Relaxed surfaces of Cu3Ni5W (Pmmn)

Miller indices refer to the conventional cell with roughly a = 3.5 Å, b = 7.6 Å, c = 7.6 Å. A slab's termination, or an adsorbate's site, needn't be the most stable one. Unless it was free, the lattice is the bulk crystal's, which may come from another functional.

A (001) slab (6 Cu, 10 Ni and 2 W atoms), relaxed in RPBE:
18
Lattice="3.5891 0 0 0 7.7536 0 0 0 21.2899" pbc="T T F"
Cu 0.897 1.938 7.393
Cu 0.897 4.537 7.484
Cu 0.897 7.094 7.484
Ni 2.692 0.644 8.7
Ni 2.692 3.233 8.7
Ni 2.692 5.815 8.753
W 0.897 1.938 9.971
Ni 0.897 4.52 10.011
Ni 0.897 7.111 10.011
Ni 2.692 0.643 11.279
Ni 2.692 3.234 11.279
W 2.692 5.815 11.319
Ni 0.897 1.938 12.537
Ni 0.897 4.521 12.589
Ni 0.897 7.109 12.589
Cu 2.692 0.66 13.806
Cu 2.692 3.217 13.806
Cu 2.692 5.815 13.897

A (001) slab with H added as an adsorbate (12 Cu, 1 H, 20 Ni and 4 W atoms), relaxed in RPBE with the first 18 atoms held:
37
Lattice="7.1781 0 0 0 7.7536 0 0 0 21.2899" pbc="T T F"
Cu 0.897 1.938 6.143
Cu 4.486 1.938 6.143
Cu 0.897 4.537 6.234
Cu 4.486 4.537 6.234
Cu 0.897 7.094 6.234
Cu 4.486 7.094 6.234
Ni 2.692 0.644 7.45
Ni 6.281 0.644 7.45
Ni 2.692 3.233 7.45
Ni 6.281 3.233 7.45
Ni 2.692 5.815 7.503
Ni 6.281 5.815 7.503
W 0.897 1.938 8.721
W 4.486 1.938 8.721
Ni 0.897 4.52 8.761
Ni 4.486 4.52 8.761
Ni 0.897 7.111 8.761
Ni 4.486 7.111 8.761
Ni 2.695 0.644 10.015
Ni 6.278 0.644 10.015
Ni 2.675 3.228 10.025
Ni 6.298 3.228 10.025
W 2.681 5.811 10.065
W 6.292 5.811 10.065
Ni 4.486 1.951 11.274
Ni 0.897 4.526 11.349
Ni 4.486 4.513 11.314
Ni 4.486 7.109 11.318
Ni 0.897 1.933 11.368
Ni 0.897 7.112 11.404
H 0.897 0.701 12.587
Cu 2.761 0.67 12.558
Cu 6.211 0.67 12.558
Cu 2.72 3.236 12.559
Cu 6.252 3.236 12.559
Cu 2.731 5.798 12.646
Cu 6.241 5.798 12.646

A (001) slab with H added as an adsorbate (12 Cu, 1 H, 20 Ni and 4 W atoms), relaxed in RPBE with the first 18 atoms held:
37
Lattice="7.1781 0 0 0 7.7536 0 0 0 21.2899" pbc="T T F"
Cu 0.897 1.938 6.143
Cu 4.486 1.938 6.143
Cu 0.897 4.537 6.234
Cu 4.486 4.537 6.234
Cu 0.897 7.094 6.234
Cu 4.486 7.094 6.234
Ni 2.692 0.644 7.45
Ni 6.281 0.644 7.45
Ni 2.692 3.233 7.45
Ni 6.281 3.233 7.45
Ni 2.692 5.815 7.503
Ni 6.281 5.815 7.503
W 0.897 1.938 8.721
W 4.486 1.938 8.721
Ni 0.897 4.52 8.761
Ni 4.486 4.52 8.761
Ni 0.897 7.111 8.761
Ni 4.486 7.111 8.761
Ni 6.281 0.636 10.024
Ni 6.281 3.241 10.024
Ni 2.692 0.635 10.054
Ni 2.692 3.242 10.054
W 2.692 5.815 10.076
W 6.281 5.815 10.076
Ni 0.902 1.938 11.259
Ni 4.482 1.938 11.259
Ni 0.908 4.526 11.337
Ni 4.476 4.526 11.337
Ni 0.908 7.104 11.337
Ni 4.476 7.104 11.337
Cu 6.281 0.658 12.528
Cu 6.281 3.219 12.528
Cu 2.692 0.699 12.623
Cu 2.692 3.178 12.623
Cu 2.692 5.815 12.642
Cu 6.281 5.815 12.643
H 2.692 1.938 13.722

A (001) slab with H added as an adsorbate (12 Cu, 1 H, 20 Ni and 4 W atoms), relaxed in RPBE with the first 18 atoms held:
37
Lattice="7.1781 0 0 0 7.7536 0 0 0 21.2899" pbc="T T F"
Cu 0.897 1.938 6.143
Cu 4.486 1.938 6.143
Cu 0.897 4.537 6.234
Cu 4.486 4.537 6.234
Cu 0.897 7.094 6.234
Cu 4.486 7.094 6.234
Ni 2.692 0.644 7.45
Ni 6.281 0.644 7.45
Ni 2.692 3.233 7.45
Ni 6.281 3.233 7.45
Ni 2.692 5.815 7.503
Ni 6.281 5.815 7.503
W 0.897 1.938 8.721
W 4.486 1.938 8.721
Ni 0.897 4.52 8.761
Ni 4.486 4.52 8.761
Ni 0.897 7.111 8.761
Ni 4.486 7.111 8.761
Ni 2.693 0.643 10.023
Ni 6.279 0.643 10.023
Ni 2.693 3.234 10.023
Ni 6.279 3.234 10.023
W 2.7 5.815 10.077
W 6.273 5.815 10.077
Ni 0.897 1.938 11.339
Ni 4.486 1.938 11.279
Ni 0.897 4.547 11.32
Ni 0.897 7.083 11.32
Ni 4.486 4.494 11.358
Ni 4.486 7.137 11.358
Cu 2.653 0.666 12.561
Cu 6.32 0.666 12.561
Cu 2.653 3.21 12.561
Cu 6.32 3.21 12.561
Cu 2.701 5.815 12.649
Cu 6.272 5.815 12.649
H 0.897 1.938 12.975

A (001) slab with OH added as an adsorbate (12 Cu, 1 H, 20 Ni, 1 O and 4 W atoms), relaxed in RPBE with the first 18 atoms held:
38
Lattice="7.1781 0 0 0 7.7536 0 0 0 21.2899" pbc="T T F"
Cu 0.897 1.938 6.143
Cu 4.486 1.938 6.143
Cu 0.897 4.537 6.234
Cu 4.486 4.537 6.234
Cu 0.897 7.094 6.234
Cu 4.486 7.094 6.234
Ni 2.692 0.644 7.45
Ni 6.281 0.644 7.45
Ni 2.692 3.233 7.45
Ni 6.281 3.233 7.45
Ni 2.692 5.815 7.503
Ni 6.281 5.815 7.503
W 0.897 1.938 8.721
W 4.486 1.938 8.721
Ni 0.897 4.52 8.761
Ni 4.486 4.52 8.761
Ni 0.897 7.111 8.761
Ni 4.486 7.111 8.761
Ni 6.28 0.636 10.017
Ni 6.28 3.241 10.017
Ni 2.691 0.638 10.076
Ni 2.691 3.239 10.076
W 2.692 5.815 10.073
W 6.282 5.815 10.08
Ni 0.897 1.939 11.242
Ni 4.482 1.938 11.25
Ni 0.903 4.523 11.336
Ni 4.485 4.526 11.334
Ni 0.903 7.107 11.336
Ni 4.484 7.104 11.334
Cu 6.281 0.659 12.522
Cu 6.281 3.218 12.522
Cu 2.692 5.815 12.635
Cu 6.283 5.815 12.649
Cu 2.7 0.655 12.659
Cu 2.7 3.222 12.659
O 2.672 1.939 14.167
H 3.521 1.939 14.638

A (001) slab with OH added as an adsorbate (12 Cu, 1 H, 20 Ni, 1 O and 4 W atoms), relaxed in RPBE with the first 18 atoms held:
38
Lattice="7.1781 0 0 0 7.7536 0 0 0 21.2899" pbc="T T F"
Cu 0.897 1.938 6.143
Cu 4.486 1.938 6.143
Cu 0.897 4.537 6.234
Cu 4.486 4.537 6.234
Cu 0.897 7.094 6.234
Cu 4.486 7.094 6.234
Ni 2.692 0.644 7.45
Ni 6.281 0.644 7.45
Ni 2.692 3.233 7.45
Ni 6.281 3.233 7.45
Ni 2.692 5.815 7.503
Ni 6.281 5.815 7.503
W 0.897 1.938 8.721
W 4.486 1.938 8.721
Ni 0.897 4.52 8.761
Ni 4.486 4.52 8.761
Ni 0.897 7.111 8.761
Ni 4.486 7.111 8.761
Ni 2.714 3.232 10.024
Ni 6.259 3.232 10.024
Ni 2.701 0.643 10.068
Ni 6.271 0.644 10.067
W 2.712 5.822 10.072
W 6.261 5.822 10.072
Ni 0.897 1.972 11.213
Ni 4.486 1.903 11.32
Ni 0.897 4.52 11.321
Ni 4.486 4.527 11.337
Ni 0.897 7.06 11.27
Ni 4.486 7.15 11.394
Cu 2.703 3.244 12.527
Cu 6.27 3.244 12.527
Cu 2.686 5.808 12.64
Cu 6.287 5.808 12.64
Cu 2.506 0.685 12.679
Cu 6.466 0.685 12.679
O 0.897 0.712 13.955
H 0.898 1.512 14.511
